Relaxed point defects in SnTa2O6 (Pnma)

Each is one defect in a periodic cell, named by the atoms that it adds and removes. Nearby atoms may have rearranged, and its site needn't be the most stable one. Unless it was free, the lattice is the bulk crystal's, which may come from another functional.

N in place of one O atom (NO47Sn8Ta16, charge -1), loosely relaxed in r2SCAN:
72
Lattice="0 7.7448 -5.7225 0 7.7448 5.7225 11.172 0 0" pbc="T T T"
Ta 1.612 7.688 -5.456
O 8.113 8.119 -4.691
O 10.937 7.979 -4.421
O 5.359 7.935 -4.042
N 2.343 8.194 -3.686
O 6.98 5.837 -3.556
Sn 10.873 5.622 -3.447
O 4.02 5.832 -3.134
Ta 7.148 7.764 -3.008
Sn 0.526 9.267 -2.776
Ta 3.991 3.889 -2.697
Ta 3.91 7.789 -2.67
Ta 4.013 11.63 -2.687
O 7.152 9.709 -2.578
O 4.186 9.712 -2.102
O 8.631 4.254 -1.883
O 8.633 7.381 -1.857
O 8.612 12.013 -1.884
O 5.774 11.828 -1.651
O 5.783 4.036 -1.617
O 5.819 7.608 -1.536
O 0.192 4.032 -1.276
O 0.234 7.608 -1.263
O 0.181 11.858 -1.218
O 3.05 4.261 -1.016
O 3.025 12.005 -1.032
O 3.097 7.365 -0.917
O 9.733 1.931 -0.719
Sn 5.875 2.032 -0.587
Sn 5.883 9.695 -0.592
O 9.652 9.67 -0.636
O 1.565 1.932 -0.297
Ta 9.626 11.545 -0.291
Ta 9.586 3.848 -0.229
Ta 9.615 7.76 -0.207
O 1.664 9.668 -0.192
Ta 1.569 11.565 0.129
Ta 1.599 3.861 0.154
Ta 1.605 7.753 0.23
O 9.629 5.797 0.262
O 9.603 13.556 0.305
Sn 5.271 5.922 0.486
Sn 5.298 13.617 0.605
O 1.419 5.793 0.716
O 1.406 13.542 0.733
O 8.127 3.516 0.974
O 8.153 8.071 1.013
O 8.156 11.321 1.002
O 10.99 3.688 1.21
O 11.001 7.896 1.227
O 10.978 11.425 1.239
O 5.396 3.701 1.597
O 5.382 7.919 1.608
O 5.399 11.483 1.615
O 2.568 3.506 1.823
O 2.534 8.086 1.921
O 2.542 11.304 1.856
O 7.004 5.828 2.119
Sn 10.893 5.725 2.251
Ta 7.151 3.91 2.629
O 4.005 5.825 2.586
Ta 7.186 11.636 2.62
Ta 7.167 7.752 2.658
Ta 4.013 7.746 3.1
O 7.149 9.697 3.116
Sn 0.283 9.587 3.479
O 4.166 9.698 3.573
O 8.585 7.393 3.896
O 5.775 7.578 4.091
O 0.166 7.576 4.561
O 3.08 7.396 4.786
Ta 9.545 7.695 5.559

N in place of one O atom (NO47Sn8Ta16, charge +1), loosely relaxed in r2SCAN:
72
Lattice="0 7.7448 -5.7225 0 7.7448 5.7225 11.172 0 0" pbc="T T T"
Ta 1.574 7.765 -5.437
O 8.058 8.078 -4.725
O 10.89 7.918 -4.389
O 5.319 7.948 -4.002
O 6.965 5.838 -3.547
Sn 10.818 5.86 -3.526
N 2.227 8.306 -3.545
O 3.932 5.843 -3.127
Ta 7.184 7.805 -2.994
Ta 4.007 3.894 -2.652
Ta 4.023 11.693 -2.704
Ta 3.926 7.817 -2.631
O 7.146 9.702 -2.546
Sn 1.002 9.506 -2.352
O 4.167 9.717 -2.092
O 8.8 11.984 -2.051
O 8.632 4.191 -1.911
O 8.67 7.36 -1.921
O 5.769 4.075 -1.64
O 0.316 11.344 -1.64
O 5.797 11.835 -1.634
O 5.798 7.552 -1.523
O 0.27 7.814 -1.371
O 0.209 4.011 -1.166
O 3.069 4.195 -0.954
O 3.09 12.008 -0.979
O 3.222 7.342 -0.83
O 9.746 1.925 -0.704
O 9.52 9.636 -0.66
Sn 5.894 2.022 -0.569
Sn 5.859 9.837 -0.563
O 1.806 9.645 -0.391
O 1.571 1.935 -0.253
Ta 9.496 11.466 -0.285
Ta 9.563 3.884 -0.231
Ta 9.611 7.722 -0.211
Sn 5.126 6.221 0.147
Ta 1.592 3.874 0.212
O 9.623 5.785 0.161
Ta 1.687 11.578 0.206
O 9.642 13.53 0.178
Ta 1.613 7.682 0.34
O 1.497 5.792 0.646
O 1.399 13.528 0.649
Sn 5.294 13.637 0.605
O 8.087 3.501 0.932
O 8.047 11.34 0.902
O 11.011 11.392 0.933
O 8.134 8.03 0.965
O 11.027 7.972 1.127
O 10.946 3.626 1.315
O 5.379 3.647 1.638
O 5.349 7.886 1.61
O 5.358 11.493 1.611
O 2.548 11.227 1.837
O 2.538 8.147 1.923
O 2.407 3.44 2.013
O 7.073 5.822 2.221
Ta 7.126 3.947 2.563
Ta 7.173 7.751 2.625
Ta 7.151 11.659 2.63
Sn 10.769 5.242 2.701
O 3.898 5.837 2.668
O 7.124 9.708 3.07
Ta 4.016 7.743 3.154
Sn 0.256 9.594 3.512
O 4.163 9.709 3.577
O 8.604 7.441 3.862
O 5.769 7.594 4.087
O 0.201 7.622 4.587
O 3.095 7.456 4.877
Ta 9.521 7.733 5.548

N in place of one O atom (NO47Sn8Ta16, atomic moments summing to 0.8 μB), loosely relaxed in r2SCAN:
72
Lattice="0 7.7448 -5.7225 0 7.7448 5.7225 11.172 0 0" pbc="T T T"
Ta 1.618 7.674 -5.463
O 8.068 8.121 -4.684
O 10.908 7.984 -4.328
O 5.344 7.977 -3.983
O 6.989 5.852 -3.559
N 2.275 8.213 -3.607
Sn 10.874 5.598 -3.503
O 3.978 5.857 -3.137
Ta 7.183 7.827 -2.963
Ta 3.954 3.905 -2.745
Sn 0.57 9.075 -2.688
Ta 4.036 11.683 -2.72
Ta 3.922 7.858 -2.638
O 7.166 9.72 -2.506
O 4.199 9.731 -2.09
O 8.803 12.014 -2.008
O 8.634 4.186 -1.907
O 8.67 7.399 -1.89
O 5.765 4.091 -1.687
O 5.827 11.849 -1.603
O 5.82 7.524 -1.507
O 0.26 7.558 -1.328
O 0.204 11.86 -1.324
O 0.183 4.004 -1.208
O 3.029 4.198 -1.045
O 3.088 11.976 -0.993
O 3.241 7.373 -0.834
O 9.755 1.917 -0.674
O 9.692 9.639 -0.72
Sn 5.865 2.07 -0.637
Sn 5.874 9.907 -0.517
O 1.637 9.636 -0.403
O 1.544 1.92 -0.254
Ta 9.576 11.457 -0.272
Ta 9.578 3.857 -0.222
Ta 9.611 7.688 -0.175
Sn 5.108 6.216 0.087
Ta 1.614 11.501 0.064
Ta 1.607 3.87 0.189
O 9.573 5.784 0.167
Ta 1.598 7.688 0.304
O 9.609 13.546 0.294
O 1.516 5.799 0.615
Sn 5.307 13.671 0.615
O 1.401 13.525 0.698
O 8.067 11.301 0.9
O 8.129 3.495 0.98
O 8.158 8.093 0.992
O 11.029 7.975 1.143
O 10.974 11.373 1.127
O 10.975 3.692 1.303
O 5.374 7.875 1.592
O 5.369 11.503 1.558
O 5.431 3.667 1.663
O 2.521 11.26 1.793
O 2.558 3.513 1.863
O 2.554 8.143 1.895
O 7.118 5.841 2.23
Ta 7.156 3.957 2.595
Ta 7.172 7.758 2.639
Ta 7.164 11.679 2.614
Sn 10.713 5.347 2.734
O 3.928 5.845 2.701
Ta 4.026 7.751 3.105
O 7.121 9.718 3.077
O 4.178 9.719 3.533
Sn 0.272 9.578 3.55
O 8.582 7.448 3.925
O 5.775 7.619 4.079
O 0.164 7.555 4.641
O 3.108 7.457 4.838
Ta 9.504 7.701 5.594

N in place of one O atom (NO47Sn8Ta16, charge +3), loosely relaxed in r2SCAN:
72
Lattice="0 7.7448 -5.7225 0 7.7448 5.7225 11.172 0 0" pbc="T T T"
Ta 1.67 7.753 -5.656
O 8.116 8.201 -4.653
O 11.045 8.245 -4.44
O 5.415 7.906 -4.118
O 2.422 8.285 -3.857
O 7.078 5.824 -3.503
O 3.959 5.825 -3.218
Sn 0.851 9.677 -3.129
Ta 7.154 7.753 -2.989
Ta 4.015 3.842 -2.808
Sn 10.683 5.768 -2.747
Ta 4.004 7.732 -2.714
Ta 4.01 11.606 -2.691
O 7.108 9.678 -2.469
O 4.173 9.679 -2.249
O 8.719 4.235 -1.806
O 8.652 7.473 -1.804
O 8.638 11.884 -1.775
O 5.775 4.033 -1.646
O 5.699 7.554 -1.622
O 5.7 11.809 -1.614
O 0.188 4.136 -1.228
O 0.093 7.125 -1.204
O 0.087 12.26 -1.164
O 3.114 4.208 -1.056
O 2.917 7.555 -1.111
O 2.922 11.808 -1.087
O 9.736 1.941 -0.774
N 0.613 9.685 -0.754
Sn 5.757 1.919 -0.582
O 10.429 9.683 -0.603
Sn 5.771 9.654 -0.507
O 1.603 1.938 -0.424
Ta 9.569 0.109 -0.054
Ta 9.583 7.58 -0.077
Ta 9.576 11.797 -0.059
Ta 9.569 3.778 -0.038
Ta 1.674 3.877 0.085
Ta 1.509 7.549 0.172
Ta 1.506 11.834 0.186
O 9.491 5.725 0.316
O 9.466 13.642 0.34
Sn 5.428 5.734 0.525
Sn 5.434 13.582 0.527
O 1.545 5.732 0.674
O 1.562 13.64 0.707
O 8.157 8.151 1.035
O 8.127 3.419 1.085
O 8.163 11.2 1.058
O 11.018 7.919 1.244
O 11.055 3.373 1.264
O 11.014 11.427 1.277
O 5.416 3.706 1.615
O 5.468 7.878 1.59
O 5.456 11.48 1.6
O 2.581 8.152 1.695
O 2.546 11.207 1.737
O 2.42 3.338 1.872
O 7.084 5.784 2.216
O 3.957 5.782 2.499
Ta 7.222 7.736 2.733
Ta 7.222 11.617 2.749
Ta 7.155 3.859 2.751
Ta 4.021 7.747 2.9
Sn 10.698 5.931 3.003
O 7.191 9.673 3.211
Sn 0.228 9.8 3.233
O 4.163 9.673 3.445
O 8.735 7.371 3.9
O 5.777 7.567 4.064
O 0.174 7.436 4.544
O 3.1 7.402 4.646

N in place of one O atom (NO47Sn8Ta16, charge +2, atomic moments summing to 0.7 μB), loosely relaxed in r2SCAN:
72
Lattice="0 7.7448 -5.7225 0 7.7448 5.7225 11.172 0 0" pbc="T T T"
Ta 1.666 7.738 -5.64
O 8.116 8.173 -4.704
O 11.024 8.197 -4.607
O 5.394 7.894 -4.129
O 2.478 8.23 -3.917
O 7.089 5.831 -3.543
O 3.964 5.827 -3.183
Sn 0.567 9.693 -3.103
Ta 7.148 7.748 -3.008
Sn 10.676 5.596 -2.864
Ta 4.043 3.864 -2.767
Ta 3.97 7.754 -2.718
Ta 3.96 11.612 -2.727
O 7.068 9.68 -2.571
O 4.184 9.68 -2.254
O 8.769 4.262 -1.933
O 8.613 7.57 -1.765
O 8.608 11.783 -1.773
O 5.708 11.804 -1.652
O 5.814 4.049 -1.641
O 5.711 7.553 -1.645
O 0.196 4.175 -1.293
O 0.13 7.345 -1.113
O 2.936 7.577 -1.051
O 2.928 11.772 -1.061
O 0.128 11.986 -1.132
O 3.127 4.221 -1.047
O 9.718 1.937 -0.848
Sn 5.807 1.953 -0.571
Sn 5.789 9.692 -0.578
O 1.583 1.938 -0.491
O 10.511 9.673 -0.156
Ta 9.552 3.784 -0.132
Ta 9.603 7.576 -0.08
Ta 9.608 11.784 -0.091
N 0.68 9.674 0.02
Ta 1.655 3.881 0.071
O 9.457 5.723 0.248
Ta 1.534 7.571 0.24
Ta 1.531 11.779 0.237
O 9.466 13.638 0.219
Sn 5.385 5.754 0.515
Sn 5.387 13.624 0.511
O 1.541 5.717 0.687
O 1.536 13.641 0.656
O 8.107 3.441 1.01
O 8.164 8.182 1.026
O 8.171 11.184 1.028
O 11.019 3.416 1.121
O 10.959 7.657 1.44
O 10.961 11.709 1.421
O 5.387 3.724 1.586
O 5.456 7.881 1.599
O 5.462 11.488 1.598
O 2.468 3.382 1.806
O 2.562 8.153 1.81
O 2.574 11.209 1.795
O 7.085 5.79 2.178
O 3.961 5.792 2.544
Ta 7.144 3.874 2.706
Ta 7.222 7.757 2.688
Ta 7.223 11.612 2.678
Sn 10.681 6.012 2.85
Ta 4.043 7.761 2.96
O 7.189 9.684 3.197
Sn 0.286 9.635 3.305
O 4.208 9.684 3.486
O 8.77 7.366 3.787
O 5.816 7.564 4.079
O 0.207 7.475 4.404
O 3.14 7.406 4.687
Ta 9.554 7.836 5.595
